Relaxed structures from a DFT study of the aqueous oxidation of the Ge-Si bond of Ge(OH)3-SiH3 (a cluster model of SiGe) by H2O2; 3 further explicit waters, multistep oxidation

They can include metastable forms and fragments. Learned potentials proposed many of the starting structures.

The reactants' complex (1 Ge, 14 H, 8 O and 1 Si atoms, singlet), relaxed in B3LYP-D4 in a continuum of water:
24
pbc="F F F"
O -0.698 0.45 1.223
Ge 0.5 -0.886 1.474
O -0.56 -2.339 1.431
O 1.592 -0.883 0.045
Si 1.769 -0.77 3.495
O -2.153 -1.627 -0.792
O -2.666 -0.325 -0.44
O -0.023 -0.825 -2.222
O 0.305 2.621 -0.054
O -0.429 1.852 -2.634
H -0.29 1.256 0.805
H -1.197 -2.249 0.685
H 1.082 -0.881 -0.8
H 2.568 0.477 3.452
H 0.817 -0.745 4.629
H 2.65 -1.958 3.572
H -1.405 -1.404 -1.414
H -1.986 0.007 0.214
H -0.159 0.124 -2.463
H 0.225 -1.279 -3.041
H 0.095 2.403 -0.991
H 1.273 2.647 -0.014
H 0.053 2.272 -3.364
H -1.364 2.063 -2.796

The products' complex (1 Ge, 14 H, 8 O and 1 Si atoms, singlet), relaxed in B3LYP-D4 in a continuum of water:
24
pbc="F F F"
O -0.6 -1.177 1.862
Ge -0.438 0.546 1.555
O -0.622 1.289 3.153
O -1.614 1.251 0.447
Si 2.556 1.621 1.538
O -2.514 -2.013 -1.782
O 1.207 0.876 0.919
O -1.212 0.4 -2.104
O 1.289 -0.491 -1.513
O -0.182 -2.593 -0.371
H -0.444 -1.729 1.039
H -0.78 2.246 3.108
H -1.477 0.976 -0.499
H 2.267 3.044 1.839
H 3.603 1.523 0.497
H 3.003 0.94 2.776
H -0.26 0.133 -2.068
H 0.43 -1.987 -0.841
H 1.437 0.033 -0.696
H 2.112 -0.444 -2.022
H -2.173 -1.108 -1.97
H -3.26 -1.879 -1.177
H -1.035 -2.493 -0.856
H -1.292 1.035 -2.831

An intermediate (1 Ge, 14 H, 8 O and 1 Si atoms, singlet), relaxed in B3LYP-D4 in a continuum of water:
24
pbc="F F F"
O 1.514 -1.3 0.147
Ge 0.127 -2.21 1.051
O -1.261 -1.526 -0.354
O -0.099 -0.724 2.2
Si 2.769 1.522 -1.916
O 0.765 2.32 1.449
O -0.562 1.779 1.613
O -1.208 1.05 -0.985
O 1.571 1.072 -0.862
O -3.781 -2.145 0.338
H 2.013 -1.912 -0.417
H -1.252 -0.546 -0.595
H -0.388 0.818 1.876
H 2.764 0.651 -3.119
H 2.485 2.921 -2.307
H 4.104 1.44 -1.272
H 1.061 1.942 0.581
H 1.566 0.128 -0.481
H -0.62 -0.982 2.977
H -2.199 -1.758 -0.104
H -1.201 1.427 -0.076
H -3.924 -2.004 1.288
H -0.259 1.119 -1.228
H -3.985 -3.083 0.197

An intermediate (1 Ge, 14 H, 8 O and 1 Si atoms, singlet), relaxed in B3LYP-D4 in a continuum of water:
24
pbc="F F F"
O 1.101 -0.421 -1.901
Ge 2.728 -0.969 -1.119
O 1.631 -2.211 0.226
O 2.687 0.526 0.012
Si -3.063 -0.093 -1.723
O -0.868 1.101 -1.256
O -1.793 0.168 -0.633
O 0.735 2.231 0.795
O -0.479 -1.256 1.381
O 0.174 0.823 3.05
H 3.522 0.616 0.499
H 0.822 -1.81 0.705
H 0.876 -0.969 -2.669
H -2.539 -0.705 -2.964
H -3.939 -1.018 -0.973
H -3.735 1.191 -2.018
H 2.187 -2.626 0.906
H 0.033 1.989 0.156
H 1.488 1.648 0.518
H 0.341 1.431 2.282
H -0.263 -0.55 2.042
H -0.975 -0.788 0.676
H -0.587 1.202 3.515
H -0.084 0.492 -1.506

An intermediate (1 Ge, 14 H, 8 O and 1 Si atoms, singlet), relaxed in B3LYP-D4 in a continuum of water:
24
pbc="F F F"
O 1.399 -1.472 0.252
Ge 1.491 0.326 -0.186
O 0.546 0.248 -1.74
O 3.179 0.472 -0.84
Si 0.738 1.885 1.522
O -1.031 1.672 0.834
O -1.214 2.094 -0.544
O -0.985 -1.866 -2.459
O -0.971 -2.41 0.052
O -2.421 -0.582 1.037
H 1.873 -1.678 1.075
H -0.151 0.933 -1.661
H 3.786 0.844 -0.18
H 0.058 1.385 2.757
H 2.157 1.912 2.115
H 0.723 3.309 1.073
H -0.01 -2.092 0.222
H -1.136 3.064 -0.494
H -0.358 -1.109 -2.308
H -0.504 -2.501 -3.011
H -1.585 -1.688 0.482
H -1.068 -2.307 -0.962
H -1.896 0.271 0.985
H -2.619 -0.712 1.978

An intermediate (1 Ge, 14 H, 8 O and 1 Si atoms, singlet), relaxed in B3LYP-D4 in a continuum of water:
24
pbc="F F F"
O -1.993 -1.096 -2.239
Ge -2.52 -0.535 -0.581
O -0.963 -1.505 0.384
O -1.382 1.139 -0.655
Si 2.364 0.229 -0.754
O 0.57 -0.171 -2.875
O 0.875 0.756 -1.795
O -0.874 -0.619 2.942
O 1.503 -1.224 -0.418
O -0.92 1.933 1.826
H -1.088 -0.821 -2.512
H -0.921 -1.251 1.344
H -0.46 1.005 -1.098
H 3.502 -0.15 0.216
H 2.02 1.521 -0.071
H 3.207 0.269 -1.988
H -1.217 1.501 0.27
H -1.637 2.455 2.217
H -0.029 -1.367 0.017
H 2.009 -1.823 0.151
H -0.085 -0.856 3.457
H 0.588 0.411 -3.654
H -0.921 1.08 2.319
H -1.627 -0.881 3.496
